Relaxed surfaces of FeCr2P3 (Pnma)

Miller indices refer to the conventional cell with roughly a = 5.3 Å, b = 9.5 Å, c = 6.0 Å. A slab's termination, or an adsorbate's site, needn't be the most stable one. Unless it was free, the lattice is the bulk crystal's, which may come from another functional.

A (031) slab (32 Cr, 16 Fe and 48 P atoms), relaxed in r2SCAN:
96
Lattice="5.2676 0 0 0 20.3361 0 0 0 24.989" pbc="T T F"
P 3.592 3.403 7.249
P 4.337 6.578 7.232
P 3.563 10.076 7.182
P 4.31 13.571 7.249
P 3.564 16.746 7.232
P 4.338 20.244 7.182
Cr 2.666 1.312 8.106
Cr 2.683 8.06 8.083
Cr 5.236 11.48 8.106
Cr 5.218 18.228 8.083
Fe 5.26 4.651 8.176
Fe 2.642 14.819 8.176
Cr 5.181 1.882 8.307
Cr 5.198 8.638 8.268
Cr 2.72 12.05 8.307
Cr 2.704 18.806 8.268
Fe 2.743 5.282 8.372
Fe 5.159 15.45 8.372
P 1.662 3.331 8.95
P 0.972 13.499 8.95
P 0.997 6.605 8.964
P 1.683 10.033 9.021
P 1.636 16.773 8.964
P 0.951 20.201 9.021
P 4.217 5.049 10.131
P 3.684 15.218 10.131
P 3.641 1.604 10.215
P 3.618 8.493 10.179
P 4.26 11.772 10.215
P 4.283 18.661 10.179
Cr 0.046 3.108 10.908
Fe 0.049 9.828 10.883
Cr 2.588 13.276 10.908
Fe 2.584 19.996 10.883
Cr 2.576 6.496 10.986
Cr 0.058 16.664 10.986
Fe 5.225 0.226 11.197
Cr 2.653 3.562 11.168
Cr 5.23 6.94 11.183
Fe 2.677 10.394 11.197
Cr 5.248 13.73 11.168
Cr 2.672 17.108 11.183
P 1.62 1.557 11.941
P 1.607 8.47 11.904
P 1.014 11.725 11.941
P 1.027 18.638 11.904
P 1.013 4.981 12.067
P 1.621 15.149 12.067
P 3.647 0.033 12.922
P 4.254 10.201 12.922
P 4.254 3.457 13.048
P 3.648 13.625 13.048
P 3.66 6.712 13.085
P 4.241 16.88 13.085
Cr 0.019 1.451 13.821
Fe 2.591 4.787 13.792
Cr 0.038 8.242 13.806
Cr 2.615 11.62 13.821
Fe 0.043 14.955 13.792
Cr 2.596 18.41 13.806
Cr 2.691 8.685 14.003
Cr 5.21 18.853 14.003
Cr 2.679 1.906 14.082
Fe 5.218 5.354 14.106
Cr 5.222 12.074 14.082
Fe 2.683 15.522 14.106
P 1.008 3.409 14.774
P 1.649 6.689 14.81
P 1.626 13.577 14.774
P 0.984 16.857 14.81
P 1.051 10.132 14.858
P 1.583 20.3 14.858
P 4.296 1.683 16.039
P 3.585 5.148 15.968
P 4.27 8.577 16.025
P 3.606 11.851 16.039
P 4.317 15.316 15.968
P 3.631 18.745 16.025
Fe 2.525 9.9 16.617
Fe 0.109 20.068 16.617
Cr 2.547 3.131 16.682
Cr 0.07 6.543 16.722
Cr 0.087 13.299 16.682
Cr 2.564 16.712 16.722
Fe 2.626 0.362 16.813
Fe 0.008 10.53 16.813
Cr 0.032 3.701 16.883
Cr 2.584 7.121 16.906
Cr 2.602 13.869 16.883
Cr 0.05 17.289 16.906
P 0.958 1.61 17.74
P 1.676 11.778 17.74
P 1.704 5.106 17.807
P 0.93 8.603 17.757
P 0.929 15.274 17.807
P 1.703 18.771 17.757

A (010) slab (16 Cr, 8 Fe and 24 P atoms), relaxed in r2SCAN with the first 24 atoms held:
48
Lattice="5.2676 0 0 0 5.9112 0 0 0 32.6054" pbc="T T F"
Fe 0.042 1.144 12.117
Fe 2.676 1.811 12.117
P 1.009 3.336 12.117
P 3.643 5.531 12.117
P 1.62 0.459 13.699
P 4.254 2.497 13.699
Cr 2.595 4.18 13.797
Cr 5.228 4.687 13.797
Cr 0.039 1.225 15.414
Cr 2.673 1.731 15.414
P 1.014 3.414 15.511
P 3.648 5.453 15.511
P 1.624 0.38 17.094
P 4.258 2.575 17.094
Fe 2.592 4.1 17.094
Fe 5.226 4.767 17.094
P 1.014 3.414 18.676
P 3.648 5.453 18.676
Cr 0.039 1.225 18.774
Cr 2.673 1.731 18.774
Cr 2.595 4.18 20.391
Cr 5.228 4.687 20.391
P 1.62 0.459 20.488
P 4.254 2.497 20.488
P 1.587 0.29 7.058
P 4.221 2.665 7.058
Fe 2.562 4.158 7.374
Fe 5.196 4.709 7.375
Cr 0.054 1.225 8.733
Cr 2.688 1.731 8.733
P 1.015 3.381 8.763
P 3.649 5.486 8.763
P 1.613 0.472 10.513
P 4.247 2.484 10.513
Cr 2.589 4.173 10.46
Cr 5.223 4.694 10.46
Fe 0.055 1.149 22.045
Fe 2.689 1.807 22.045
P 1.014 3.336 22.078
P 3.648 5.53 22.078
P 1.688 0.398 23.665
P 4.322 2.558 23.666
Cr 2.565 4.111 23.759
Cr 5.198 4.756 23.759
Cr 5.256 1.125 25.222
Cr 2.622 1.831 25.222
P 0.873 3.38 25.42
P 3.507 5.487 25.42

A (021) slab (24 Cr, 12 Fe and 36 P atoms, net moment 1.4 μB), relaxed in r2SCAN with the first 29 atoms held:
72
Lattice="5.2676 0 0 0 15.4547 0 0 0 26.2922" pbc="T T F"
P 3.648 6.793 10.947
Cr 2.673 1.845 11.046
Fe 2.592 4.739 11.286
P 4.254 10.221 11.465
P 1.62 15.222 11.538
Fe 5.226 5.249 11.716
Cr 0.039 8.143 11.957
P 1.014 3.195 12.055
P 3.643 13.561 12.208
Cr 2.673 8.531 12.283
Cr 2.595 11.446 12.623
P 1.624 6.415 12.698
P 4.254 1.327 12.851
Cr 5.228 11.833 12.949
Fe 0.042 14.727 13.19
P 3.648 4.755 13.368
P 1.014 9.755 13.441
Fe 2.676 15.238 13.62
Cr 2.595 2.677 13.86
P 1.62 13.183 13.959
P 4.258 8.095 14.112
Cr 5.228 3.064 14.187
Cr 0.039 5.979 14.527
P 1.009 0.949 14.602
P 3.648 11.315 14.754
Cr 2.673 6.367 14.853
Fe 2.592 9.261 15.094
P 1.62 4.289 15.345
P 4.254 14.743 15.272
P 3.822 2.188 6.901
P 4.298 5.722 7.604
Fe 2.558 0.447 7.697
Fe 5.204 0.781 8.054
P 1.03 14.233 8.144
Cr 5.216 3.619 8.178
Cr 2.721 4.032 8.428
P 3.561 9.103 8.386
Cr 2.677 6.897 8.833
P 1.517 2.038 8.947
P 4.286 12.219 8.971
Cr 5.191 7.399 9.134
P 1.003 5.3 9.517
Fe 0.012 10.162 9.462
P 3.7 0.18 9.655
Fe 2.738 10.71 9.869
Cr 2.586 13.571 9.995
P 1.664 8.702 10.056
P 4.281 3.576 10.333
Cr 5.249 13.998 10.327
P 1.003 11.89 10.722
Cr 0.052 1.457 10.779
Fe 5.219 9.772 15.483
Cr 0.046 12.647 15.673
P 1.016 7.731 15.823
P 3.642 2.596 16.133
Cr 2.685 13.077 16.162
P 1.664 10.957 16.395
Cr 2.565 0.482 16.451
Cr 0.039 0.943 16.735
P 4.292 5.804 16.761
Fe 0.116 3.769 16.992
Fe 2.64 4.354 17.331
P 3.58 9.215 17.263
P 0.875 14.201 17.284
Cr 2.55 7.13 17.675
P 1.694 2.264 17.864
P 4.425 12.673 17.879
Cr 0.046 7.643 17.953
Cr 0.086 10.464 18.175
P 0.967 5.431 18.44
Cr 2.667 11.065 18.487
P 1.728 8.949 19.094
